Relaxed surfaces of BiCd6Sn12Mg6P23 (P1)

Miller indices refer to the conventional cell with roughly a = 11.0 Å, b = 11.8 Å, c = 11.5 Å, alpha = 90.0°, beta = 58.4°, gamma = 74.4°. A slab's termination, or an adsorbate's site, needn't be the most stable one. Unless it was free, the lattice is the bulk crystal's, which may come from another functional.

A (101) slab (2 Bi, 12 Cd, 12 Mg, 46 P and 24 Sn atoms), relaxed in r2SCAN with the first 54 atoms held:
96
Lattice="11.0731 0 0 3.186 11.4366 0 0 0 33.862" pbc="T T F"
P 5.924 2.975 11.675
P 7.522 8.666 11.767
Cd 7.546 0.999 12.092
Cd 9.146 6.662 12.075
P 9.93 1.851 12.502
P 11.526 7.596 12.49
Mg 1.97 5.596 12.917
Mg 3.592 11.315 12.878
P 4.377 6.424 13.192
P 2.779 0.74 13.275
Sn 5.928 4.481 13.705
Sn 7.527 10.241 13.741
P 8.27 5.323 14.122
P 9.878 11.074 14.114
Sn 9.835 3.368 14.513
Sn 11.422 9.115 14.506
P 12.141 4.286 14.912
P 13.728 10.085 14.898
Cd 4.385 8.19 15.023
Cd 2.711 2.322 15.335
P 5.136 3.162 15.717
P 6.714 8.97 15.741
Mg 6.672 1.179 16.138
Mg 8.183 6.916 16.117
P 9.034 2.057 16.527
P 10.529 7.803 16.476
Sn 12.037 5.816 16.904
Sn 10.59 0.115 16.958
P 1.861 0.965 17.379
Bi 3.512 6.911 17.399
Sn 5.141 4.639 17.776
Sn 6.632 10.472 17.771
P 7.443 5.608 18.181
P 8.967 11.358 18.175
Cd 8.995 3.6 18.608
Cd 10.551 9.34 18.556
P 11.366 4.518 18.961
P 12.923 10.316 19.002
Mg 1.856 2.55 19.377
Mg 3.436 8.491 19.715
P 4.247 3.365 19.762
P 5.88 9.144 19.782
Sn 5.767 1.419 20.214
Sn 7.386 7.147 20.187
P 8.089 2.312 20.649
P 9.727 8.005 20.618
Sn 9.679 0.397 21.021
Sn 11.31 6.06 20.95
P 0.951 1.272 21.403
P 2.548 6.962 21.495
Cd 4.173 4.958 21.802
Cd 5.758 10.731 21.82
P 4.957 0.147 22.229
P 6.552 5.892 22.217
P 6.768 2.736 7.514
Bi 7.307 7.844 7.639
Sn 4.244 2.669 7.709
P 10.641 1.789 8.339
P 12.261 7.39 8.299
Sn 8.243 1.12 8.597
Sn 9.832 6.719 8.561
Cd 2.95 5.523 8.915
P 5.532 6.423 9.081
Cd 1.15 0.037 9.248
P 3.644 0.636 9.208
Mg 6.755 4.249 9.604
Mg 8.2 9.974 9.701
P 9.147 4.97 10.145
P 10.66 10.708 10.055
Sn 12.343 8.814 10.421
Sn 10.81 3.131 10.494
P 2.077 4.031 10.882
P 3.614 9.667 10.873
Sn 5.256 7.729 11.223
Sn 3.616 2.046 11.31
Mg 7.997 3.868 22.694
Mg 9.665 9.624 22.661
P 10.479 4.596 22.903
P 12.033 10.483 23.018
Sn 1.036 2.664 23.531
Sn 2.447 8.48 23.542
P 4.778 9.318 23.738
P 3.4 3.56 23.92
Sn 6.469 7.514 24.247
Sn 4.981 1.525 24.299
Cd 11.287 6.116 24.635
P 7.231 2.594 24.741
Cd 9.195 0.918 24.781
P 8.387 9.16 24.854
Mg 5.015 11.151 25.415
Mg 3.547 5.625 25.477
P 11.4 1.701 25.697
P 12.906 7.483 25.758
P 7.549 10.904 25.787
P 5.836 6.253 26.333
Sn 6.298 3.86 26.816

A (101) slab (2 Bi, 12 Cd, 12 Mg, 46 P and 24 Sn atoms), relaxed in r2SCAN with the first 52 atoms held:
96
Lattice="11.0731 0 0 3.186 11.4366 0 0 0 33.4938" pbc="T T F"
Cd 1.446 2.702 11.671
Cd 3.047 8.366 11.653
P 3.831 3.555 12.08
P 5.427 9.3 12.068
Mg 5.379 1.582 12.457
Mg 6.944 7.3 12.496
P 9.35 8.128 12.771
P 7.752 2.444 12.853
Sn 9.315 0.508 13.32
Sn 10.902 6.185 13.284
P 0.592 1.341 13.692
P 2.171 7.027 13.701
Sn 3.735 5.072 14.092
Sn 5.323 10.819 14.084
P 4.443 0.352 14.476
P 6.041 5.99 14.49
Cd 9.358 9.894 14.602
Cd 7.685 4.026 14.914
P 10.11 4.866 15.296
P 11.688 10.674 15.319
Mg 11.645 2.883 15.716
Mg 13.157 8.62 15.695
P 2.935 3.761 16.105
P 4.43 9.507 16.055
Sn 4.491 1.819 16.536
Sn 5.938 7.52 16.483
P 6.835 2.669 16.958
Bi 8.485 8.615 16.978
Sn 8.42 0.739 17.349
Sn 10.115 6.343 17.355
P 10.754 1.625 17.754
P 12.417 7.311 17.76
Cd 4.452 11.043 18.135
Cd 2.896 5.304 18.186
P 5.266 6.222 18.539
P 3.637 0.583 18.581
Mg 6.83 4.254 18.956
P 9.221 5.068 19.341
Mg 8.41 10.195 19.293
P 10.854 10.848 19.361
Sn 10.741 3.123 19.792
Sn 12.359 8.851 19.765
P 1.989 4.016 20.228
P 3.628 9.709 20.197
Sn 5.21 7.764 20.529
Sn 3.58 2.1 20.6
P 5.924 2.975 20.982
P 7.522 8.666 21.074
Cd 7.546 0.999 21.399
Cd 9.146 6.662 21.381
P 9.93 1.851 21.808
P 11.526 7.596 21.796
Bi 12.141 9.553 7.163
P 10.803 3.853 7.667
P 4.32 3.571 7.852
Sn 3.631 8.307 7.899
P 6.051 9.186 7.852
Sn 1.915 2.823 8.309
P 9.207 2.648 8.551
P 10.405 8.107 8.644
Cd 7.779 7.491 8.699
Cd 5.405 1.577 8.769
Mg 9.99 0.272 9.175
Mg 11.563 5.903 9.185
P 1.356 0.9 9.73
P 2.935 6.69 9.669
Sn 6.216 10.486 10.016
Sn 4.64 4.891 10.069
P 7.042 5.702 10.417
P 8.596 11.307 10.515
Sn 8.672 3.719 10.825
Sn 10.307 9.382 10.807
P 10.925 4.707 11.299
P 12.54 10.43 11.276
Mg 1.99 5.633 22.229
Mg 3.561 11.262 22.216
P 2.769 0.684 22.547
P 4.39 6.432 22.533
Sn 5.891 4.433 23.096
Sn 7.509 10.171 23.154
P 8.248 5.352 23.416
P 9.886 11.045 23.409
Sn 9.866 3.442 23.788
Sn 11.451 9.086 23.864
P 12.188 4.346 24.224
Cd 4.686 8.331 24.234
P 13.786 9.998 24.318
Cd 2.955 2.521 24.352
Mg 6.816 1.552 25.029
Mg 8.386 7.3 25.065
P 5.143 3.41 25.221
P 6.77 9.191 25.295
Sn 11.198 0.686 25.581
P 9.153 2.165 25.812
P 10.708 7.85 25.928
Sn 11.36 5.473 26.4

A (110) slab (2 Bi, 12 Cd, 12 Mg, 46 P and 24 Sn atoms), relaxed in r2SCAN with the first 47 atoms held:
96
Lattice="11.6074 0 0 -5.7841 12.6132 0 0 0 29.2665" pbc="T T F"
P 1.448 0.002 11.526
P 7.255 0.014 11.457
Mg 2.907 2.09 11.522
Sn 8.692 2.101 11.471
P 1.468 4.195 11.464
P 7.28 4.189 11.522
Sn 2.912 6.269 11.506
Mg 8.698 6.291 11.52
P 7.287 8.422 11.47
Sn -2.925 10.53 11.526
Mg 2.863 10.486 11.458
P 1.475 8.346 11.563
P -1.386 10.447 13.546
Sn 5.71 12.578 13.507
Cd 5.803 0.018 13.611
P 10.103 2.059 13.551
P 4.367 2.173 13.618
Cd 0.003 4.172 13.607
Sn 5.83 4.212 13.58
P -1.457 6.323 13.622
P 4.348 6.262 13.589
Sn 0.04 8.364 13.616
Cd 5.796 8.415 13.589
P 4.267 10.5 13.567
P 7.283 4.183 15.644
Mg 8.714 2.078 15.69
Sn 2.985 2.214 15.729
P 1.474 4.248 15.744
Mg 2.924 6.336 15.709
Sn 8.712 6.255 15.706
P 7.273 8.331 15.731
P 1.465 8.421 15.695
Mg -2.636 10.193 15.707
Sn 2.892 10.503 15.691
P 1.48 12.598 15.75
Bi -4.305 12.443 15.827
Sn 5.816 0.036 17.822
P 4.392 2.126 17.83
P 10.087 2.198 17.847
Sn 0.01 4.223 17.81
Cd 5.86 4.239 17.793
P -1.472 6.27 17.799
P 4.363 6.353 17.815
Cd 0.02 8.388 17.835
Sn 5.827 8.411 17.814
P 4.29 10.421 17.801
P -1.391 10.555 17.879
Bi 1.143 8.338 6.534
P 7.097 4.237 6.982
P -4.467 12.558 6.96
P 1.299 4.043 7.249
P 7.124 8.331 7.263
P 1.318 12.612 7.262
Mg 2.64 6.164 7.644
Mg 8.342 2.186 7.694
Mg -3.217 10.517 7.706
Sn 2.528 10.458 7.665
Sn 2.455 1.892 7.776
Sn 8.269 6.171 7.787
Cd 0.084 0.008 9.275
Cd 5.877 4.223 9.303
Cd 0.103 8.438 9.338
Sn 5.78 0.011 9.394
P 4.353 2.103 9.394
P 10.163 2.12 9.424
Sn -0.009 4.2 9.394
P -1.425 6.309 9.396
Sn 5.794 8.43 9.396
P 4.364 10.528 9.382
P 4.369 6.332 9.454
P -1.437 10.534 9.475
Cd 11.388 0.026 18.078
P 1.496 4.224 19.847
P 7.303 0.035 19.859
Sn 2.916 6.317 19.912
P 7.305 8.435 19.855
Sn -2.893 10.53 19.937
P 1.514 0.049 20.033
Mg 2.978 2.158 20.005
Sn 8.675 2.158 19.957
P 7.31 4.281 19.973
Mg -2.824 6.361 20.018
P 1.527 8.432 19.958
Mg 2.958 10.547 20.023
Sn 5.389 4.128 21.54
Sn -0.394 8.313 21.536
Cd 5.405 0.101 21.563
Cd -0.384 4.31 21.565
Cd 5.409 8.511 21.563
Sn 5.403 12.528 21.588
P 10.018 2.078 22.087
P 4.207 6.271 22.073
P -1.567 10.465 22.079
P 4.183 2.19 22.284
P -1.614 6.39 22.29
P 4.173 10.583 22.286

A (001) slab (2 Bi, 12 Cd, 12 Mg, 46 P and 24 Sn atoms), relaxed in r2SCAN with the first 52 atoms held:
96
Lattice="11.0574 0 0 3.1953 11.434 0 0 0 33.5352" pbc="T T F"
P 12.501 10.417 11.592
P 10.908 4.699 11.705
Cd 1.461 2.717 12.14
Cd 3.027 8.431 12.081
P 3.863 3.587 12.489
P 5.417 9.328 12.522
Mg 5.384 1.586 12.897
Mg 6.934 7.308 12.906
P 7.746 2.487 13.235
P 9.322 8.132 13.205
Sn 9.31 0.549 13.58
Sn 10.886 6.214 13.726
P 0.564 1.388 14.144
P 2.202 7.025 14.11
Sn 3.77 5.085 14.509
Sn 5.297 10.866 14.527
P 4.416 0.358 14.923
P 6.083 6.022 14.944
Cd 8.946 9.65 15.243
Cd 7.683 4.012 15.335
P 10.072 4.939 15.752
Bi 11.626 10.423 15.755
Mg 11.588 2.931 16.172
Mg 2.396 8.353 16.243
P 2.917 3.795 16.513
P 4.597 9.515 16.562
Sn 4.469 1.854 16.974
Sn 6.089 7.522 16.983
P 6.798 2.743 17.419
P 8.409 8.371 17.393
Sn 10.001 6.447 17.779
Sn 8.38 0.823 17.899
P 10.725 1.691 18.233
P 12.313 7.338 18.261
Cd 2.859 5.337 18.594
Cd 4.446 11.109 18.607
P 3.652 0.587 18.998
P 5.231 6.274 18.999
Mg 8.396 10.02 19.342
Mg 6.783 4.303 19.427
P 9.17 5.142 19.781
P 10.747 10.878 19.852
Sn 10.738 3.209 20.231
Sn 12.299 8.92 20.24
P 3.597 9.749 20.641
P 2.015 4.055 20.65
Sn 3.593 2.123 21.013
Sn 5.183 7.815 20.997
P 7.52 8.724 21.335
P 5.927 3.005 21.449
Cd 9.104 6.738 21.825
Cd 7.538 1.023 21.883
P 13.372 10.148 7.45
P 11.769 4.452 7.53
Sn 9.248 4.344 7.699
Sn 10.855 10.047 7.677
P 4.599 3.474 8.317
P 6.198 9.235 8.32
Sn 2.201 2.842 8.608
Sn 3.804 8.567 8.566
Cd 7.779 7.418 9.143
Cd 6.187 1.667 9.161
P 8.664 2.334 9.21
P 10.266 8.034 9.188
Mg 10.126 0.264 9.517
Mg 11.721 5.984 9.609
P 1.427 1.054 10.12
P 3.047 6.768 10.081
Sn 4.678 4.855 10.446
Sn 6.256 10.576 10.474
P 6.998 5.734 10.88
P 8.597 11.416 10.903
Sn 8.592 3.79 11.281
Sn 10.192 9.468 11.267
P 9.927 1.956 22.181
P 11.502 7.672 22.202
Mg 1.858 5.636 22.714
Mg 3.472 11.356 22.679
P 2.723 0.688 22.943
P 4.323 6.386 22.948
Sn 5.933 4.457 23.522
Sn 7.493 10.142 23.451
P 8.257 5.307 23.833
P 9.798 11.021 23.841
Sn 9.965 3.433 24.255
Sn 11.445 9.098 24.319
Cd 3.637 2.151 24.696
Cd 5.042 7.798 24.854
P 13.351 10.846 24.891
P 11.896 5.035 24.98
Mg 6.962 1.51 25.416
Mg 8.72 7.087 25.543
P 9.458 1.259 25.76
P 5.365 3.459 25.755
P 11.226 6.909 25.875
Bi 6.905 9.305 26.174

A (1-20) slab (3 Bi, 18 Cd, 18 Mg, 69 P and 36 Sn atoms), relaxed in r2SCAN with the first 48 atoms held:
144
Lattice="11.6074 0 0 -0.0254 25.2428 0 0 0 25.2532" pbc="T T F"
Bi 7.273 18.803 11.434
P 1.454 10.484 11.527
Cd 5.86 0.007 11.631
P 1.474 2.056 11.648
P 7.283 2.156 11.584
Cd 0.003 4.193 11.581
Sn 5.83 4.22 11.621
P 1.468 6.337 11.612
P 7.28 6.278 11.606
Sn 0.008 8.4 11.599
Cd 5.808 8.38 11.575
P 7.253 10.52 11.617
Sn 5.828 12.599 11.568
Cd 11.585 12.626 11.619
P 1.469 14.744 11.634
P 7.263 14.652 11.558
Cd 5.553 16.555 11.606
Sn 0.002 16.807 11.632
P 1.45 18.879 11.589
Cd -0.011 21.017 11.631
Sn 5.68 21.122 11.579
P 7.241 23.103 11.623
P 1.441 23.172 11.635
Sn -0.015 25.233 11.615
Mg 3.153 10.501 13.389
P 10.079 8.405 13.609
Mg 2.924 2.083 13.737
Sn 8.712 2.086 13.655
P 4.348 4.203 13.671
P 10.151 4.169 13.731
Sn 2.912 6.286 13.686
Mg 8.698 6.272 13.708
P 4.398 8.327 13.742
Sn 8.681 10.515 13.699
P 10.056 12.639 13.705
P 4.403 12.661 13.652
Sn 2.864 14.68 13.743
Mg 8.652 14.748 13.698
P 10.185 16.79 13.722
Mg 2.899 18.93 13.683
P 4.289 21.07 13.673
Sn 2.878 23.15 13.723
Mg 8.701 23.098 13.711
P 4.337 25.219 13.745
P 10.11 25.236 13.662
P 4.273 16.773 13.794
Sn 8.778 18.891 13.819
P 10.16 21.002 13.786
Bi 1.714 2.1 6.891
P 7.286 18.855 6.969
P 7.396 2.015 7.141
P 1.598 6.372 7.122
P 7.423 10.434 7.141
P 1.625 14.619 7.099
P 1.614 23.036 7.08
P 1.574 10.606 7.284
P 7.376 14.787 7.337
P 1.562 18.959 7.329
P 7.381 6.349 7.374
P 7.365 23.18 7.381
Sn 0.324 4.451 7.765
Cd 6.197 12.527 7.841
Cd 0.428 16.694 7.845
Cd 0.239 25.008 7.798
Sn 6.206 0.082 7.934
Cd 6.181 4.098 7.89
Cd 0.357 8.418 7.859
Sn 6.208 8.503 7.894
Sn 0.377 12.724 7.864
Sn 6.178 16.922 7.881
Cd 6.141 20.934 7.853
Sn 0.419 21.123 7.863
Mg 8.834 18.882 8.989
Mg 8.664 2.08 9.379
P 10.108 4.203 9.444
Mg 2.815 6.273 9.396
Sn 2.892 10.509 9.427
Mg 8.625 10.481 9.42
Mg 2.794 14.65 9.397
P 4.203 16.777 9.388
Mg 2.761 23.14 9.392
Sn 2.92 2.078 9.539
Sn 8.711 6.305 9.513
P 4.272 8.382 9.454
P 10.083 12.585 9.464
Sn 8.709 14.71 9.471
Sn 2.868 18.932 9.482
P 10.117 21.01 9.457
P 4.219 21.071 9.521
Sn 8.675 23.107 9.528
P 4.281 25.195 9.531
P 4.305 4.198 9.61
P 10.103 8.415 9.583
P 4.307 12.604 9.551
P 10.153 16.778 9.556
P 10.08 25.215 9.59
P 7.268 2.052 15.73
Bi 1.464 10.288 15.745
P 1.44 2.023 15.836
Sn 0.027 4.123 15.809
P 1.459 6.211 15.768
P 7.237 6.227 15.802
Sn 5.863 8.348 15.833
P 7.259 10.453 15.766
Sn 11.502 12.661 15.815
P 1.45 14.661 15.829
P 7.221 14.708 15.827
Sn 5.813 16.804 15.835
P 1.44 18.918 15.821
P 7.252 18.887 15.835
Sn 0.04 21.028 15.842
P 1.448 23.126 15.799
P 7.224 23.095 15.825
Sn 5.82 25.207 15.812
Cd 5.708 4.128 15.911
Cd 11.265 8.074 15.92
Cd 5.741 12.565 15.921
Cd 5.706 20.981 15.891
Cd 11.472 25.177 15.912
Cd 11.565 16.778 15.952
Sn 3.334 19.048 17.448
Mg 9.055 2.015 17.501
Sn 3.345 2.2 17.453
Mg 3.286 6.258 17.53
Sn 9.067 6.339 17.506
Mg 9.045 10.433 17.539
Sn 9.087 14.864 17.491
Mg 3.275 23.08 17.526
Sn 9.119 23.24 17.454
Sn 3.54 10.616 17.645
Mg 3.302 14.609 17.553
Mg 9.067 18.869 17.57
P 4.535 0.053 17.957
P 10.311 4.209 17.951
P 4.659 8.393 18.03
P 10.209 12.692 17.973
P 4.476 16.874 17.959
P 10.299 21.091 17.968
P 4.494 4.162 18.227
P 10.305 16.794 18.247
P 4.502 20.999 18.223
P 10.263 25.2 18.235
P 10.209 8.311 18.281
P 4.679 12.63 18.309

A (100) slab (2 Bi, 12 Cd, 12 Mg, 46 P and 24 Sn atoms), relaxed in r2SCAN with the first 64 atoms held:
96
Lattice="11.6074 0 0 0.0046 11.8721 0 0 0 33.8124" pbc="T T F"
P 7.283 4.491 11.644
P 4.392 1.491 11.728
P 4.348 7.415 11.668
P 10.151 7.433 11.734
P 1.475 10.32 11.715
P 7.287 10.439 11.704
P 10.087 1.529 11.791
P 1.474 4.466 11.76
Mg 2.859 0.032 13.158
Sn 8.678 0.015 13.237
Sn 0.01 2.984 13.2
Cd 5.86 3.008 13.2
Sn 8.712 5.909 13.156
Mg 2.924 5.964 13.216
Sn 0.04 8.878 13.176
Cd 5.796 8.933 13.193
P 10.136 4.436 14.644
P 7.273 7.356 14.645
P 10.221 10.398 14.603
P 1.467 1.543 14.675
P 7.266 1.486 14.715
P 4.363 4.484 14.714
P 1.465 7.445 14.684
P 4.267 10.42 14.656
Mg 8.971 8.686 15.948
Sn 5.705 0.056 16.087
Cd 0.015 0.02 16.198
Sn 2.903 3.006 16.164
Mg 8.726 2.962 16.192
Cd 0.02 5.905 16.169
Sn 5.827 5.936 16.172
Sn 2.892 8.916 16.157
P 4.314 1.503 17.602
P 7.286 4.488 17.643
P 4.29 7.363 17.587
Bi 7.303 10.189 17.627
P 10.185 1.535 17.73
P 1.491 4.443 17.68
P 10.216 7.402 17.737
P 1.48 10.352 17.683
Mg 2.925 -0.001 19.124
Sn 0.041 3.001 19.148
Cd 5.821 2.953 19.139
Sn 8.731 5.921 19.143
Sn 8.804 0.068 19.248
Mg 2.909 5.927 19.168
Sn 0.032 8.92 19.181
Cd 5.583 8.724 19.341
P 1.494 1.517 20.584
P 10.167 4.441 20.608
P 1.498 7.465 20.643
P 7.292 1.492 20.7
P 4.362 4.459 20.674
P 7.293 7.346 20.654
P 4.303 10.427 20.73
P 10.215 10.389 20.668
Cd 0.071 0.034 22.14
Sn 5.829 0.01 22.14
Sn 2.923 2.935 22.095
Sn 5.858 5.905 22.116
Cd 0.008 5.959 22.133
Mg 8.682 8.93 22.097
Mg 8.743 2.99 22.156
Sn 2.894 8.914 22.177
Cd 5.622 2.798 8.32
Cd 5.666 8.777 8.313
P 7.254 1.043 8.614
P 7.276 7.01 8.628
P 3.925 4.48 8.785
P 3.956 10.451 8.765
Sn 5.654 5.847 10.189
Sn 2.676 8.672 10.179
Sn 5.664 11.784 10.224
Sn 2.66 2.732 10.275
Mg 8.225 2.517 10.405
Mg 8.242 8.471 10.444
Cd 0.698 6.56 10.523
Cd 0.628 0.604 10.617
P 10.215 1.667 23.513
P 4.463 1.608 23.611
P 1.492 4.307 23.61
P 4.502 7.525 23.588
P 10.195 7.662 23.58
P 1.499 10.29 23.661
P 7.214 10.371 23.75
P 7.217 4.421 23.759
Sn 9.14 5.69 24.572
Sn 9.178 11.605 24.566
Mg 2.731 6.161 24.728
Mg 2.641 0.306 24.756
Sn 0.054 2.871 25.149
Sn 0.069 8.928 25.227
P 0.799 0.812 26.507
P 10.546 4.828 26.473
P 10.808 11.172 26.486
Bi 0.832 6.676 26.969
